Relaxed structures: Pna21 MgGeN2(010) on F-43m ZnS(100)

1 cell of MgGeN2(010) on 2 of ZnS(100), with [100] along [001]; the film is strained by +4.0% and −2.2% in the plane and −0.2% along its normal. The learned potential PET-MAD placed the film on the substrate, for up to three pairs of terminations. DFT then relaxed up to 6 Å on each side of the interface, with the rest of the substrate held and the rest of the film rigid, and the same atoms of each slab alone.

The interface (12 Ge, 12 Mg, 24 N, 14 S and 14 Zn atoms), relaxed in r2SCAN+rVV10:
76
Lattice="3.7975 3.7975 0 -3.7975 3.7975 0 0 0 50.4" pbc="T T F"
Zn 1.893 1.901 6.774
S -0.215 1.901 6.975
S 0.205 5.699 6.971
Zn -0.002 0.001 8.361
Zn -0.002 3.801 8.361
S -1.901 3.815 9.713
S 1.896 3.783 9.712
Zn -1.898 1.899 11.052
Zn 1.899 1.901 11.073
S 0 1.899 12.395
S 0 5.696 12.395
Zn 0 0 13.738
Zn 0 3.797 13.738
S -1.899 3.798 15.081
S 1.899 3.797 15.081
Zn -1.899 1.899 16.423
Zn 1.899 1.899 16.423
S 0 1.899 17.766
S 0 5.696 17.766
Zn -3.758 3.804 19.103
Zn -0.035 3.791 19.105
S 1.902 3.806 20.387
S -1.898 3.784 20.491
Zn 1.881 1.974 21.755
Zn 1.833 5.605 21.817
S 0.004 1.853 23.035
S -0.03 5.743 23.213
Zn -0.792 3.755 23.937
Mg 0.224 1.178 25.404
N -2.046 3.605 25.362
N 2.069 4.338 25.583
Ge 0.991 5.783 25.562
N -0.259 5.788 26.91
Ge 2.123 3.242 27.049
Mg -1 3.865 27.087
N 0.5 2.353 27.168
N 2.397 4.267 28.599
Ge 0.254 1.32 28.705
Mg 0.85 5.75 28.72
N -2.14 3.854 28.831
N 0.195 2.391 30.23
Mg 2.105 3.199 30.349
Ge -1.079 3.781 30.355
N -0.228 5.434 30.475
N -2.127 3.536 31.884
Mg 0.206 1.3 32.009
Ge 0.82 5.68 32.002
N 2.094 4.285 32.118
N -0.253 5.738 33.526
Ge 2.161 3.224 33.646
Mg -1.056 3.833 33.644
N 0.507 2.384 33.771
N 2.407 4.282 35.167
Ge 0.262 1.326 35.293
Mg 0.843 5.732 35.294
N -2.153 3.839 35.411
N 0.196 2.386 36.821
Mg 2.105 3.199 36.929
Ge -1.079 3.781 36.935
N -0.228 5.434 37.054
N -2.127 3.536 38.463
Mg 0.206 1.3 38.589
Ge 0.82 5.68 38.582
N 2.094 4.285 38.698
N -0.24 5.746 40.109
Ge 2.168 3.221 40.223
Mg -1.05 3.841 40.184
N 0.511 2.38 40.34
N 2.413 4.268 41.758
Ge 0.244 1.338 41.87
Mg 0.877 5.75 41.921
N -2.182 3.843 41.976
Ge -0.835 3.913 43.214
N 0.202 2.45 43.35
Mg 2.146 3.087 43.471
N -0.227 5.484 43.647

The strained slab of Pna21 MgGeN2(010) alone (12 Ge, 12 Mg and 24 N atoms), relaxed in r2SCAN+rVV10:
48
Lattice="3.7975 3.7975 0 -3.7975 3.7975 0 0 0 32" pbc="T T F"
N -2.127 3.589 6.816
Mg 0.245 1.203 6.982
N 2.109 4.353 7.122
Ge 1.061 5.813 7.244
Mg -1.028 3.847 8.539
N -0.284 5.736 8.491
Ge 2.143 3.234 8.594
N 0.508 2.372 8.706
N 2.406 4.272 10.132
Ge 0.265 1.32 10.24
Mg 0.846 5.735 10.275
N -2.139 3.844 10.356
N 0.197 2.389 11.766
Mg 2.103 3.195 11.881
Ge -1.081 3.778 11.887
N -0.231 5.431 12.007
N -2.129 3.532 13.416
Mg 0.204 1.296 13.541
Ge 0.818 5.677 13.534
N 2.092 4.282 13.65
N -0.255 5.734 15.059
Ge 2.159 3.221 15.178
Mg -1.058 3.83 15.176
N 0.505 2.38 15.303
N 2.404 4.279 16.7
Ge 0.26 1.323 16.825
Mg 0.841 5.728 16.826
N -2.155 3.835 16.943
N 0.194 2.383 18.353
Mg 2.103 3.195 18.461
Ge -1.081 3.778 18.467
N -0.231 5.431 18.586
N -2.129 3.532 19.995
Mg 0.204 1.296 20.121
Ge 0.818 5.677 20.114
N 2.092 4.282 20.23
N -0.242 5.742 21.641
Mg -1.053 3.838 21.716
Ge 2.166 3.218 21.755
N 0.508 2.376 21.873
N 2.411 4.264 23.29
Ge 0.242 1.334 23.402
N -2.184 3.839 23.508
Mg 0.875 5.746 23.453
Ge -0.837 3.91 24.746
N 0.2 2.446 24.882
Mg 2.143 3.083 25.004
N -0.229 5.48 25.179

The interface (12 Ge, 12 Mg, 24 N, 14 S and 14 Zn atoms), relaxed in r2SCAN+rVV10:
76
Lattice="3.7975 3.7975 0 -3.7975 3.7975 0 0 0 50.4" pbc="T T F"
Zn 1.893 1.901 6.811
S -0.215 1.901 7.011
S 0.205 5.699 7.007
Zn -0.002 0.001 8.398
Zn -0.002 3.801 8.397
S -1.901 3.815 9.749
S 1.896 3.783 9.748
Zn -1.898 1.899 11.088
Zn 1.899 1.901 11.109
S 0 1.899 12.431
S 0 5.696 12.431
Zn 0 0 13.774
Zn 0 3.797 13.774
S -1.899 3.798 15.117
S 1.899 3.797 15.117
Zn -1.899 1.899 16.459
Zn 1.899 1.899 16.459
S 0 1.899 17.802
S 0 5.696 17.802
Zn -3.757 3.795 19.14
Zn -0.04 3.801 19.141
S 1.899 3.794 20.419
S -1.899 3.774 20.533
Zn 1.881 1.965 21.797
Zn 1.859 5.577 21.855
S -0.029 5.816 23.121
S 0.019 1.962 23.197
Zn -0.896 3.91 23.93
N -2.112 3.791 25.356
Ge 0.263 1.107 25.478
Mg 0.944 5.709 25.467
N 2.377 4.252 25.586
N 0.498 2.331 26.862
Ge 2.157 3.166 27.04
Mg -1.028 3.787 27.084
N -0.245 5.694 27.174
N 2.076 4.216 28.593
Mg 0.191 1.241 28.684
Ge 0.817 5.62 28.704
N -2.134 3.478 28.824
N -0.241 5.377 30.224
Ge -1.085 3.722 30.348
Mg 2.098 3.139 30.355
N 0.188 2.327 30.464
N -2.159 3.78 31.872
Ge 0.255 1.266 31.991
Mg 0.835 5.673 31.989
N 2.398 4.224 32.116
N 0.5 2.324 33.513
Ge 2.154 3.166 33.638
Mg -1.063 3.774 33.639
N -0.261 5.678 33.756
N 2.088 4.226 35.166
Mg 0.199 1.241 35.274
Ge 0.813 5.621 35.28
N -2.134 3.476 35.4
N -0.235 5.376 36.809
Mg 2.098 3.139 36.934
Ge -1.085 3.722 36.927
N 0.188 2.327 37.043
N -2.159 3.78 38.451
Ge 0.255 1.266 38.571
Mg 0.835 5.673 38.569
N 2.398 4.224 38.696
N 0.505 2.314 40.096
Ge 2.156 3.167 40.214
Mg -1.058 3.783 40.186
N -0.247 5.693 40.333
N 2.093 4.234 41.747
Mg 0.205 1.22 41.892
Ge 0.826 5.626 41.864
N -2.151 3.488 41.989
Ge -0.799 3.675 43.214
N -0.27 5.396 43.346
Mg 2.087 3.021 43.461
N 0.214 2.325 43.611

The strained slab of Pna21 MgGeN2(010) alone (12 Ge, 12 Mg and 24 N atoms), relaxed in r2SCAN+rVV10:
48
Lattice="3.7975 3.7975 0 -3.7975 3.7975 0 0 0 32" pbc="T T F"
N -2.15 3.749 6.838
Mg 0.942 5.678 6.986
N 2.376 4.247 7.117
Ge 0.304 0.983 7.226
N 0.492 2.33 8.465
Ge 2.153 3.147 8.593
Mg -1.045 3.764 8.552
N -0.257 5.669 8.709
N 2.085 4.214 10.132
Ge 0.816 5.612 10.237
Mg 0.196 1.23 10.262
N -2.13 3.47 10.358
N -0.24 5.372 11.764
Mg 2.096 3.136 11.896
Ge -1.087 3.719 11.888
N 0.187 2.324 12.004
N -2.16 3.777 13.413
Ge 0.254 1.263 13.532
Mg 0.834 5.67 13.53
N 2.397 4.221 13.657
N 0.499 2.321 15.054
Ge 2.152 3.163 15.179
Mg -1.065 3.771 15.18
N -0.263 5.675 15.297
N 2.086 4.223 16.707
Mg 0.198 1.238 16.815
Ge 0.811 5.618 16.821
N -2.136 3.473 16.94
N -0.237 5.372 18.349
Mg 2.096 3.136 18.475
Ge -1.087 3.719 18.468
N 0.187 2.324 18.584
N -2.16 3.777 19.992
Ge 0.254 1.263 20.112
Mg 0.834 5.67 20.11
N 2.397 4.221 20.237
N 0.503 2.311 21.637
Mg -1.06 3.78 21.726
Ge 2.154 3.164 21.755
N -0.249 5.689 21.874
N 2.091 4.231 23.288
Mg 0.204 1.217 23.433
Ge 0.824 5.623 23.405
N -2.153 3.485 23.53
Ge -0.8 3.672 24.755
N -0.271 5.393 24.887
Mg 2.086 3.017 25.002
N 0.213 2.322 25.151

The interface (12 Ge, 12 Mg, 24 N, 14 S and 14 Zn atoms), relaxed in r2SCAN+rVV10:
76
Lattice="3.7975 3.7975 0 -3.7975 3.7975 0 0 0 51.2" pbc="T T F"
S -0.004 1.899 6.686
Zn -0.004 0.452 8.295
Zn -0.002 3.349 8.293
S -1.901 3.801 9.557
S 1.893 3.801 9.559
Zn -1.876 5.699 10.911
Zn 1.87 5.699 10.913
S -0.003 1.899 12.239
S -0.003 5.697 12.268
Zn 0 0 13.594
Zn 0 3.797 13.594
S -1.899 3.798 14.936
S 1.899 3.797 14.936
Zn -1.899 1.899 16.279
Zn 1.899 1.899 16.279
S 0 1.899 17.622
S 0 5.696 17.622
Zn 0 0 18.964
Zn 0 3.797 18.964
S -1.903 3.747 20.276
S 1.905 3.823 20.331
Zn -1.899 5.639 21.558
Zn -1.897 1.93 21.727
S 0.098 1.974 22.986
S -0.087 5.686 22.973
Zn 3.591 3.901 24.279
Zn 0.062 3.887 24.461
S -1.991 3.342 25.114
N 2.993 3.985 26.15
Mg -1.421 5.828 26.353
N 0.203 4.553 26.484
Ge 1.858 5.338 26.495
Mg -3.319 3.976 27.885
N -1.678 2.568 28.001
Ge -0.041 3.415 28
N 1.299 2.089 28.095
N -0.096 4.482 29.512
Ge -1.399 5.843 29.614
N 3.246 3.695 29.732
Mg 1.809 5.25 29.672
N 1.345 1.806 31.14
Mg -0.115 3.371 31.275
Ge -3.298 3.954 31.268
N -2.024 2.559 31.384
N 3.223 4.011 32.792
Ge 1.84 5.295 32.911
Mg -1.377 5.904 32.909
N 0.185 4.455 33.036
N -1.712 2.556 34.433
Ge -0.059 3.397 34.558
Mg -3.276 4.005 34.559
N 1.323 2.112 34.676
N -0.125 4.458 36.086
Mg 1.784 5.27 36.194
Ge -1.4 5.852 36.2
N 3.248 3.707 36.32
N 1.349 1.809 37.728
Ge -3.298 3.954 37.847
Mg -0.115 3.371 37.854
N -2.024 2.559 37.963
N 3.223 4.011 39.371
Ge 1.84 5.295 39.491
Mg -1.377 5.904 39.489
N 0.185 4.455 39.616
N -1.708 2.546 41.016
Ge -0.057 3.398 41.134
Mg -3.271 4.015 41.106
N 1.337 2.126 41.253
N -0.12 4.465 42.667
Mg 1.79 5.249 42.812
Ge -1.387 5.857 42.784
N 3.231 3.719 42.909
Ge -3.012 3.907 44.134
N 1.315 1.829 44.266
Mg -0.126 3.252 44.381
N -1.999 2.556 44.531
